Relaxed surfaces of SnOF2 (Pnma)

Miller indices refer to the conventional cell with roughly a = 14.2 Å, b = 3.2 Å, c = 4.8 Å. A slab's termination, or an adsorbate's site, needn't be the most stable one. Unless it was free, the lattice is the bulk crystal's, which may come from another functional.

A (100) slab (8 F, 4 O and 4 Sn atoms), relaxed in r2SCAN+rVV10:
16
Lattice="3.2492 0 0 0 4.6746 0 0 0 26.1327" pbc="T T F"
F 0.812 2.858 7.093
F 2.437 0.605 7.515
Sn 0.812 1.518 8.429
O 2.437 2.266 9.463
O 0.812 4.599 9.675
Sn 2.437 3.857 10.711
F 0.812 2.945 11.626
F 2.437 0.573 12.001
F 0.812 4.102 14.132
F 2.437 1.73 14.507
Sn 0.812 0.818 15.421
O 2.437 0.076 16.458
O 0.812 2.408 16.669
Sn 2.437 3.156 17.703
F 0.812 4.069 18.618
F 2.437 1.816 19.04
